Relaxed structures from a DFT study of H2S adsorbed on chlorinated rutile TiO2(110), with 2.6 terminal Cl and 2.6 bridging Cl per nm²

They can include metastable forms and reference structures, such as a clean host or a free molecule. Learned potentials proposed many of the starting structures, and made any amorphous part.

A slab (Cl6H14O75STi36), relaxed in r2SCAN+rVV10 with the first 54 atoms held:
132
Lattice="10.9719 0 0 3.3121 10.4601 0 0 0 28" pbc="T T F"
H 0.694 0.504 5
H 3.074 2.247 5
H 5.455 3.991 5
H 7.835 5.734 5
H 10.216 7.477 5
H 12.597 9.221 5
H 6.2 1.511 5.433
O 2.484 1.582 5.391
O 4.865 3.325 5.391
H 8.581 3.255 5.433
H 10.962 4.998 5.433
O 7.245 5.068 5.391
H 2.371 6.741 5.433
O 9.626 6.812 5.391
H 4.751 8.485 5.433
O 12.007 8.555 5.391
H 7.132 10.228 5.433
O 3.415 10.299 5.391
O 6.676 0.872 6.001
O 9.057 2.615 6.001
O 11.438 4.358 6.001
O 2.846 6.102 6.001
O 5.227 7.845 6.001
O 7.608 9.588 6.001
Ti 0 0 7.27
Ti 5.486 0 7.27
O 9.032 0.152 7.27
O 4.321 1.591 7.27
Ti 2.381 1.743 7.27
Ti 7.867 1.743 7.27
O 11.413 1.895 7.27
O 6.701 3.335 7.27
Ti 4.761 3.487 7.27
Ti 10.247 3.487 7.27
O 2.821 3.639 7.27
O 9.082 5.078 7.27
Ti 1.656 5.23 7.27
Ti 7.142 5.23 7.27
O 5.202 5.382 7.27
O 11.463 6.821 7.27
Ti 4.037 6.973 7.27
Ti 9.523 6.973 7.27
O 7.583 7.125 7.27
O 2.871 8.565 7.27
Ti 6.417 8.717 7.27
Ti 11.903 8.717 7.27
O 9.963 8.869 7.27
O 5.252 10.308 7.27
O 6.676 0.872 8.538
O 9.057 2.615 8.538
O 11.438 4.358 8.538
O 2.846 6.102 8.538
O 5.227 7.845 8.538
O 7.608 9.588 8.538
O 2.419 1.746 9.295
O 4.764 3.457 9.293
O 7.165 5.219 9.275
O 9.554 6.976 9.294
O 11.904 8.7 9.283
O 3.336 10.456 9.268
Ti 5.906 4.308 10.447
Ti 13.096 9.564 10.384
O 8.628 0.711 10.532
Ti 1.288 0.921 10.475
O 10.999 2.453 10.533
Ti 9.072 2.619 10.547
O 7.137 2.751 10.544
O 2.418 4.203 10.54
O 9.505 4.491 10.541
O 4.801 5.947 10.524
Ti 2.858 6.094 10.549
Ti 8.369 6.121 10.459
O 11.894 6.246 10.538
O 7.182 7.688 10.531
O 3.299 7.991 10.53
O 9.566 9.438 10.55
Ti 7.613 9.586 10.527
O 5.689 9.732 10.538
Ti 6.694 0.853 10.571
O 4.765 1.009 10.571
Ti 11.463 4.348 10.591
Ti 5.236 7.834 10.643
Ti 3.597 2.617 10.732
Ti 10.695 7.799 10.65
O 2.381 1.721 11.839
O 4.801 3.5 11.836
O 7.163 5.216 11.767
O 9.529 6.961 11.831
O 11.931 8.719 11.83
O 3.314 10.448 11.762
O 11.465 4.362 12.5
O 2.854 6.096 12.496
O 5.231 7.839 12.539
O 7.615 9.569 12.509
O 6.712 0.872 12.583
O 9.063 2.596 12.562
Ti 7.153 5.224 13.532
Ti 3.335 10.452 13.523
Ti 7.891 1.761 13.684
Ti 11.889 8.736 13.71
O 9.071 0.159 13.846
O 11.413 1.866 13.814
O 6.745 3.344 13.847
O 9.076 5.065 13.812
O 5.255 5.395 13.795
Ti 3.941 6.903 13.789
O 7.568 7.083 13.809
O 2.899 8.591 13.833
Ti 6.481 8.731 13.814
O 5.226 10.279 13.81
O 4.343 1.6 13.878
O 2.855 3.602 13.868
Ti 10.402 3.572 13.852
O 11.461 6.85 13.877
O 9.992 8.857 13.863
Ti 8.683 10.406 13.881
Ti 2.374 1.72 14.037
Ti 4.782 3.513 14.031
Ti 1.699 5.222 13.956
Ti 9.536 6.939 13.99
O 11.473 4.37 15.03
O 2.864 6.112 15.018
O 7.586 9.559 14.998
Cl 9.116 2.644 15.644
Cl 6.678 0.79 15.662
Cl 5.237 7.823 15.665
Cl 2.248 1.597 16.244
Cl 4.885 3.691 16.238
Cl 9.35 6.868 16.241
H 12.858 7.583 16.397
S 12.293 8.809 16.37
H 11.091 8.341 16.774

A slab (Cl6H14O75STi36), relaxed in r2SCAN+rVV10 with the first 54 atoms held:
132
Lattice="10.9719 0 0 3.3121 10.4601 0 0 0 28" pbc="T T F"
H 0.694 0.504 5
H 3.074 2.247 5
H 5.455 3.991 5
H 7.835 5.734 5
H 10.216 7.477 5
H 12.597 9.221 5
H 6.2 1.511 5.433
O 2.484 1.582 5.391
O 4.865 3.325 5.391
H 8.581 3.255 5.433
H 10.962 4.998 5.433
O 7.245 5.068 5.391
H 2.371 6.741 5.433
O 9.626 6.812 5.391
H 4.751 8.485 5.433
O 12.007 8.555 5.391
H 7.132 10.228 5.433
O 3.415 10.299 5.391
O 6.676 0.872 6.001
O 9.057 2.615 6.001
O 11.438 4.358 6.001
O 2.846 6.102 6.001
O 5.227 7.845 6.001
O 7.608 9.588 6.001
Ti 0 0 7.27
Ti 5.486 0 7.27
O 9.032 0.152 7.27
O 4.321 1.591 7.27
Ti 2.381 1.743 7.27
Ti 7.867 1.743 7.27
O 11.413 1.895 7.27
O 6.701 3.335 7.27
Ti 4.761 3.487 7.27
Ti 10.247 3.487 7.27
O 2.821 3.639 7.27
O 9.082 5.078 7.27
Ti 1.656 5.23 7.27
Ti 7.142 5.23 7.27
O 5.202 5.382 7.27
O 11.463 6.821 7.27
Ti 4.037 6.973 7.27
Ti 9.523 6.973 7.27
O 7.583 7.125 7.27
O 2.871 8.565 7.27
Ti 6.417 8.717 7.27
Ti 11.903 8.717 7.27
O 9.963 8.869 7.27
O 5.252 10.308 7.27
O 6.676 0.872 8.538
O 9.057 2.615 8.538
O 11.438 4.358 8.538
O 2.846 6.102 8.538
O 5.227 7.845 8.538
O 7.608 9.588 8.538
O 2.42 1.745 9.295
O 4.765 3.456 9.294
O 7.165 5.218 9.275
O 9.556 6.975 9.294
O 11.904 8.698 9.283
O 3.337 10.455 9.267
Ti 5.91 4.308 10.446
Ti 13.097 9.561 10.381
O 8.628 0.71 10.528
Ti 1.288 0.921 10.473
O 10.999 2.452 10.531
Ti 9.073 2.619 10.546
O 7.138 2.75 10.545
O 2.418 4.202 10.539
O 9.505 4.489 10.542
O 4.802 5.946 10.523
Ti 8.37 6.123 10.462
O 11.895 6.246 10.541
O 7.183 7.688 10.527
O 3.3 7.99 10.531
O 9.566 9.438 10.549
Ti 7.611 9.588 10.525
O 5.689 9.731 10.538
Ti 6.698 0.849 10.57
O 4.766 1.008 10.573
Ti 11.463 4.348 10.592
Ti 2.861 6.092 10.551
Ti 5.237 7.831 10.646
Ti 3.599 2.618 10.732
Ti 10.692 7.796 10.651
O 2.38 1.72 11.838
O 4.801 3.5 11.836
O 7.166 5.216 11.77
O 9.525 6.962 11.827
O 11.931 8.724 11.831
O 3.308 10.45 11.76
O 11.466 4.355 12.499
O 2.859 6.093 12.494
O 5.239 7.835 12.538
O 7.615 9.564 12.508
O 6.721 0.867 12.585
O 9.065 2.587 12.565
Ti 7.158 5.219 13.535
Ti 3.335 10.45 13.52
Ti 7.895 1.756 13.689
Ti 11.902 8.72 13.706
O 11.414 1.861 13.814
O 6.751 3.341 13.848
O 9.079 5.064 13.825
O 5.261 5.392 13.794
O 11.463 6.841 13.85
Ti 3.945 6.893 13.795
O 7.574 7.079 13.825
O 2.902 8.588 13.833
Ti 6.48 8.728 13.816
O 5.224 10.273 13.807
O 9.072 0.146 13.882
O 4.342 1.597 13.868
O 2.855 3.596 13.864
Ti 10.406 3.571 13.854
O 10 8.863 13.865
Ti 8.689 10.393 13.874
Ti 2.379 1.718 14.029
Ti 4.782 3.506 14.026
Ti 1.7 5.225 13.957
Ti 9.535 6.94 14.008
O 11.478 4.363 15.03
O 2.871 6.104 15.012
O 7.591 9.556 14.997
Cl 6.643 0.828 15.665
Cl 9.122 2.637 15.651
Cl 5.236 7.827 15.667
Cl 2.245 1.585 16.239
Cl 4.875 3.695 16.233
Cl 9.434 6.914 16.244
S 12.222 8.534 16.415
H 13.109 9.541 16.544
H 11.195 9.319 16.792

A slab (Cl6H14O75STi36), relaxed in r2SCAN+rVV10 with the first 54 atoms held:
132
Lattice="10.9719 0 0 3.3121 10.4601 0 0 0 28" pbc="T T F"
H 0.694 0.504 5
H 3.074 2.247 5
H 5.455 3.991 5
H 7.835 5.734 5
H 10.216 7.477 5
H 12.597 9.221 5
H 6.2 1.511 5.433
O 2.484 1.582 5.391
O 4.865 3.325 5.391
H 8.581 3.255 5.433
H 10.962 4.998 5.433
O 7.245 5.068 5.391
H 2.371 6.741 5.433
O 9.626 6.812 5.391
H 4.751 8.485 5.433
O 12.007 8.555 5.391
H 7.132 10.228 5.433
O 3.415 10.299 5.391
O 6.676 0.872 6.001
O 9.057 2.615 6.001
O 11.438 4.358 6.001
O 2.846 6.102 6.001
O 5.227 7.845 6.001
O 7.608 9.588 6.001
Ti 0 0 7.27
Ti 5.486 0 7.27
O 9.032 0.152 7.27
O 4.321 1.591 7.27
Ti 2.381 1.743 7.27
Ti 7.867 1.743 7.27
O 11.413 1.895 7.27
O 6.701 3.335 7.27
Ti 4.761 3.487 7.27
Ti 10.247 3.487 7.27
O 2.821 3.639 7.27
O 9.082 5.078 7.27
Ti 1.656 5.23 7.27
Ti 7.142 5.23 7.27
O 5.202 5.382 7.27
O 11.463 6.821 7.27
Ti 4.037 6.973 7.27
Ti 9.523 6.973 7.27
O 7.583 7.125 7.27
O 2.871 8.565 7.27
Ti 6.417 8.717 7.27
Ti 11.903 8.717 7.27
O 9.963 8.869 7.27
O 5.252 10.308 7.27
O 6.676 0.872 8.538
O 9.057 2.615 8.538
O 11.438 4.358 8.538
O 2.846 6.102 8.538
O 5.227 7.845 8.538
O 7.608 9.588 8.538
O 2.419 1.745 9.295
O 4.764 3.457 9.293
O 7.165 5.219 9.274
O 9.554 6.976 9.294
O 11.904 8.7 9.283
O 3.336 10.456 9.268
Ti 5.907 4.308 10.447
Ti 13.096 9.563 10.384
O 8.628 0.711 10.532
Ti 1.288 0.921 10.474
O 10.999 2.453 10.533
Ti 9.073 2.619 10.547
O 7.137 2.751 10.543
O 2.418 4.204 10.54
O 9.505 4.491 10.541
O 4.801 5.947 10.524
Ti 2.859 6.094 10.548
Ti 8.37 6.12 10.459
O 11.895 6.246 10.537
O 7.182 7.688 10.53
O 3.299 7.991 10.53
O 9.566 9.438 10.549
Ti 7.612 9.586 10.527
O 5.689 9.731 10.537
Ti 6.694 0.852 10.571
O 4.765 1.009 10.571
Ti 11.463 4.348 10.591
Ti 5.236 7.833 10.644
Ti 10.695 7.799 10.65
Ti 3.597 2.617 10.732
O 2.381 1.721 11.839
O 4.801 3.5 11.835
O 7.163 5.216 11.767
O 9.529 6.961 11.83
O 11.931 8.719 11.829
O 3.314 10.448 11.761
O 11.466 4.362 12.5
O 2.854 6.096 12.496
O 5.231 7.839 12.538
O 7.615 9.569 12.508
O 6.713 0.871 12.583
O 9.064 2.596 12.562
Ti 7.154 5.224 13.532
Ti 3.335 10.451 13.522
Ti 7.892 1.759 13.684
Ti 11.889 8.735 13.711
O 9.071 0.159 13.845
O 11.413 1.866 13.814
O 6.745 3.344 13.846
O 9.076 5.065 13.811
O 5.255 5.395 13.794
Ti 3.941 6.902 13.789
O 7.569 7.083 13.809
O 2.899 8.591 13.832
Ti 6.48 8.732 13.814
O 5.226 10.278 13.81
O 4.343 1.6 13.877
O 2.855 3.601 13.867
Ti 10.401 3.573 13.852
O 11.462 6.85 13.876
O 9.992 8.857 13.863
Ti 8.683 10.406 13.88
Ti 2.373 1.722 14.037
Ti 4.783 3.512 14.03
Ti 1.699 5.222 13.956
Ti 9.534 6.94 13.991
O 11.473 4.37 15.03
O 2.864 6.112 15.018
O 7.586 9.559 14.998
Cl 9.116 2.645 15.642
Cl 6.677 0.792 15.66
Cl 5.237 7.823 15.663
Cl 2.246 1.598 16.242
Cl 4.885 3.691 16.237
Cl 9.35 6.867 16.24
H 12.856 7.58 16.401
S 12.293 8.807 16.37
H 11.091 8.343 16.779
